Relaxed structures from a DFT study of the aqueous cleavage of the Si-N bond of Si(NH2)2-NH in the ring Si(NH2)2NH(SiH2NH)3 (a cluster model of silicon nitride) by HF; 3 further explicit waters

They can include metastable forms and fragments. Learned potentials proposed many of the starting structures.

The reactants' complex (1 F, 21 H, 6 N, 3 O and 4 Si atoms, singlet), relaxed in B3LYP-D4 in a continuum of water:
35
pbc="F F F"
N -1.325 -1.99 0.658
Si 0.012 -0.919 0.61
N -0.503 0.467 1.692
N 0.238 -0.234 -0.925
Si 1.593 -0.376 -1.987
N 2.935 0.49 -1.325
Si 2.919 1.714 -0.113
N 2.709 0.957 1.436
Si 2.882 -0.72 1.803
N 1.45 -1.549 1.271
F -2.47 1.822 0.659
O -3.784 -0.448 0.394
O -1.92 1.584 -1.91
O -3.889 -0.42 -2.338
H -1.433 -2.616 -0.142
H -1.491 -2.515 1.518
H -0.808 0.153 2.622
H -1.309 1.048 1.276
H -0.534 0.339 -1.303
H 1.143 0.17 -3.291
H 2.02 -1.783 -2.188
H 3.858 0.235 -1.681
H 1.809 2.676 -0.324
H 4.205 2.451 -0.19
H 2.671 1.58 2.246
H 4.059 -1.341 1.148
H 3.049 -0.834 3.273
H 1.469 -2.568 1.359
H -3.391 0.454 0.526
H -4.76 -0.11 -2.628
H -3.004 -1.041 0.507
H -2.602 0.939 -2.197
H -2.138 1.747 -0.955
H 0.287 1.108 1.846
H -3.948 -0.47 -1.348

The products' complex (1 F, 21 H, 6 N, 3 O and 4 Si atoms, singlet), relaxed in B3LYP-D4 in a continuum of water:
35
pbc="F F F"
N 1.275 2.688 -1.097
Si 0.099 1.663 -0.307
N -0.321 3.199 0.942
N -1.583 1.597 -0.739
Si -2.375 0.575 -1.878
N -2.461 -1.075 -1.361
Si -2.553 -1.635 0.268
N -1.037 -1.832 1.076
Si -0.09 -3.248 1.28
N 1.291 -3.218 0.209
F 0.486 0.365 -1.357
O 0.601 0.863 1.074
O 3.785 1.515 -0.302
O 2.708 -0.903 0.815
H 1.249 3.697 -0.964
H 1.446 2.486 -2.081
H -0.753 4.008 0.486
H -0.957 2.905 1.69
H -2.204 2.291 -0.327
H -1.752 0.56 -3.225
H -3.736 1.165 -2.011
H -2.186 -1.769 -2.059
H -3.209 -2.963 0.291
H -3.361 -0.632 1.003
H -0.54 -0.948 1.238
H 0.499 -3.358 2.637
H -1 -4.4 1.048
H 1.976 -3.965 0.35
H 2.943 1.98 -0.541
H 1.322 0.204 0.948
H 2.241 -1.755 0.568
H 3.486 0.644 0.025
H 0.526 3.537 1.407
H 3.106 -1.074 1.682
H 1.078 -3.168 -0.79

An intermediate (1 F, 21 H, 6 N, 3 O and 4 Si atoms, singlet), relaxed in B3LYP-D4 in a continuum of water:
35
pbc="F F F"
N -2.24 0.036 1.064
Si -0.799 -0.422 -0.213
N -1.317 -2.097 -0.179
N 0.401 0.092 0.957
Si 2.103 -0.163 0.723
N 2.817 0.85 -0.483
Si 2.507 1.078 -2.172
N 1.012 1.831 -2.61
Si -0.572 1.161 -2.82
N -1.408 0.712 -1.377
F 0.506 -0.821 -1.314
O -0.225 -3.268 2.092
O -1.555 -1.366 3.563
O 0.235 3.016 0.759
H -2.134 -0.468 1.964
H -3.175 -0.18 0.705
H -1.009 -2.661 -0.97
H -2.301 -2.296 -0.004
H 0.3 2.033 0.767
H 2.412 -1.587 0.444
H 2.755 0.203 2.008
H 3.378 1.604 -0.081
H 2.598 -0.212 -2.888
H 3.588 1.987 -2.632
H 1.024 2.85 -2.533
H -0.457 0.013 -3.751
H -1.401 2.218 -3.46
H 0.734 -3.124 2.085
H -0.554 -2.867 1.233
H 0.417 3.253 -0.162
H 0.117 0.181 1.932
H -2.216 1.284 -1.139
H -1.053 -2.097 3.124
H -2.241 1.035 1.288
H -2.245 -1.808 4.079

An intermediate (1 F, 21 H, 6 N, 3 O and 4 Si atoms, singlet), relaxed in B3LYP-D4 in a continuum of water:
35
pbc="F F F"
N -2.306 -0.869 -0.059
Si -0.421 -1.279 -0.277
N -0.79 -2.841 -0.854
N -0.062 -0.73 1.312
Si 1.526 -0.494 1.952
N 2.524 0.627 1.087
Si 3.367 0.427 -0.403
N 2.467 0.791 -1.85
Si 1.148 0.074 -2.662
N -0.333 0.044 -1.6
F 1.279 -1.538 -0.568
O -2.265 0.523 3.175
O -0.5 2.507 -0.31
O -2.604 1.689 0.881
H -2.724 -1.463 0.665
H -2.856 -1.034 -0.908
H -0.064 -3.508 -1.096
H -1.718 -3.252 -0.858
H -0.822 -0.401 1.913
H 2.272 -1.772 2.032
H 1.335 0.049 3.32
H 2.402 1.602 1.37
H 3.898 -0.95 -0.454
H 4.482 1.407 -0.429
H 2.695 1.713 -2.229
H 1.341 -1.295 -3.166
H 0.773 0.973 -3.776
H -0.385 0.991 -1.124
H -2.463 1.011 2.305
H -2.487 0.135 0.244
H -2.976 -0.127 3.267
H -1.172 0.015 -2.194
H 0.207 2.523 0.352
H -3.41 2.205 0.739
H -1.358 2.247 0.204

An intermediate (1 F, 21 H, 6 N, 3 O and 4 Si atoms, singlet), relaxed in B3LYP-D4 in a continuum of water:
35
pbc="F F F"
N -0.791 -0.999 -0.481
Si -0.768 0.75 -0.514
N -0.304 1.62 -1.96
N -1.022 1.637 0.969
Si -2.152 1.255 2.209
N -1.878 -0.317 2.895
Si -0.35 -0.843 3.499
N 0.922 -1.045 2.326
Si 1.853 0.177 1.571
N 1.283 0.604 -0.078
F -2.418 0.779 -0.988
O 2.707 -1.439 -1.737
O 0.016 0.133 -4.315
O 0.289 -2.162 -2.781
H -0.215 -1.452 0.226
H 1.715 -0.047 -0.761
H -0.816 0.226 -4.804
H -1.041 2.225 -2.323
H -0.326 2.339 1.217
H -1.967 2.291 3.257
H -3.556 1.25 1.735
H -2.531 -1.049 2.609
H -0.519 -2.146 4.179
H 0.107 0.222 4.425
H 1.152 -2.011 2.083
H 1.759 1.419 2.363
H 3.256 -0.267 1.416
H 1.696 1.517 -0.303
H 1.889 -1.76 -2.196
H -1.729 -1.394 -0.425
H 3.264 -1.076 -2.441
H -0.123 0.65 -3.47
H 0.573 2.136 -1.977
H -0.146 -1.77 -1.97
H 0.172 -1.454 -3.455

An intermediate (1 F, 21 H, 6 N, 3 O and 4 Si atoms, singlet), relaxed in B3LYP-D4 in a continuum of water:
35
pbc="F F F"
N -1.876 -0.92 1.754
Si -1.276 -0.316 0.273
N -0.195 0.996 1.3
N 0.334 -1.021 -0.308
Si 1.101 -0.386 -1.805
N 1.559 1.249 -1.606
Si 0.72 2.682 -2.112
N -0.4 3.3 -0.948
Si -1.982 2.666 -0.648
N -1.924 0.944 -0.734
F -2.1 -1.523 -0.618
O 0.298 -3.942 -0.142
O 1.857 -0.804 1.848
O 1.447 -3.321 2.241
H -2.521 -1.703 1.784
H -1.687 -0.533 2.672
H -0.718 1.461 2.047
H 0.216 1.739 0.724
H 1.055 -0.947 0.513
H 2.277 -1.256 -2.018
H 0.119 -0.503 -2.898
H 2.389 1.406 -1.029
H 1.72 3.741 -2.374
H -0.02 2.298 -3.336
H -0.137 4.16 -0.462
H -2.396 3.189 0.679
H -2.984 3.081 -1.662
H -2.559 0.568 -1.438
H 0.203 -2.049 -0.415
H -0.587 -4.287 0.044
H 0.71 -3.795 0.751
H 1.679 -2.328 2.114
H 2.778 -0.565 1.672
H 0.61 0.485 1.733
H 2.29 -3.768 2.406

An intermediate (1 F, 21 H, 6 N, 3 O and 4 Si atoms, singlet), relaxed in B3LYP-D4 in a continuum of water:
35
pbc="F F F"
N -0.024 -0.372 2.195
Si 0.62 -1.18 0.784
N 0.216 -2.829 0.385
N -1.134 -0.616 -0.182
Si -1.188 -0.726 -1.977
N -0.943 0.803 -2.708
Si 0.537 1.676 -2.914
N 1.15 2.333 -1.425
Si 2.125 1.377 -0.341
N 1.544 -0.24 -0.376
F 1.995 -1.712 1.674
O -0.115 2.389 2.736
O -1.575 -3.668 2.426
O -1.344 2.403 0.226
H -1.036 -0.367 2.309
H 0.396 -0.687 3.069
H 0.975 -3.503 0.47
H -0.338 -3.056 -0.437
H -1.293 0.378 0.065
H -0.154 -1.682 -2.407
H -2.539 -1.226 -2.316
H -1.787 1.377 -2.775
H 1.518 0.726 -3.49
H 0.284 2.809 -3.831
H 1.317 3.342 -1.421
H 2.057 1.995 1.001
H 3.546 1.356 -0.783
H 2.199 -0.852 -0.867
H -1.919 -1.126 0.239
H 0.019 1.42 2.549
H -0.728 2.414 3.487
H -1.897 -4.539 2.151
H -0.946 -3.395 1.706
H -0.982 2.511 1.134
H -0.555 2.466 -0.354

A reactant or product on its own (14 H, 6 N and 4 Si atoms, singlet), relaxed in B3LYP-D4 in a continuum of water:
24
pbc="F F F"
N -0.972 -1.98 0.207
Si -0.167 -1.132 -1.052
N -0.027 -1.756 -2.649
N -1.067 0.334 -1.237
Si -1.996 1.265 -0.127
N -0.983 2.306 0.817
Si 0.7 2.142 1.166
N 1.131 0.615 1.847
Si 2.006 -0.684 1.114
N 1.463 -1.007 -0.489
H -1.987 -2.053 0.215
H -0.551 -2.823 0.591
H -0.854 -1.8 -3.241
H 0.571 -2.563 -2.821
H -0.847 0.83 -2.103
H -2.775 0.34 0.734
H -2.96 2.115 -0.875
H -1.451 3.082 1.29
H 1.017 3.26 2.091
H 1.539 2.259 -0.052
H 0.733 0.406 2.765
H 3.46 -0.399 0.984
H 1.839 -1.835 2.038
H 2.175 -0.924 -1.214

A reactant or product on its own (1 F, 15 H, 6 N and 4 Si atoms, singlet), relaxed in B3LYP-D4 in a continuum of water:
26
pbc="F F F"
N 1.861 0.351 -2.141
Si 2.479 -0.809 -1.013
N 1.409 -1.076 0.31
Si 1.296 -0.18 1.781
N 0.506 1.357 1.667
Si -1.187 1.691 1.691
N -2.095 0.358 1.068
Si -2.107 -0.341 -0.499
N -1.52 -1.94 -0.421
N -1.265 0.513 -1.688
F -3.675 -0.313 -0.974
H 2.093 0.23 -3.127
H -0.256 0.408 -1.834
H 2.661 -2.052 -1.802
H 3.771 -0.394 -0.403
H 0.519 -1.521 0.039
H 2.678 0.067 2.255
H 0.529 -1 2.748
H 1.107 2.145 1.42
H -1.38 2.946 0.92
H -1.722 1.897 3.063
H -2.757 -0.042 1.737
H -1.552 -2.534 -1.249
H -1.682 -2.491 0.42
H 1.906 1.342 -1.902
H -1.617 1.389 -2.066
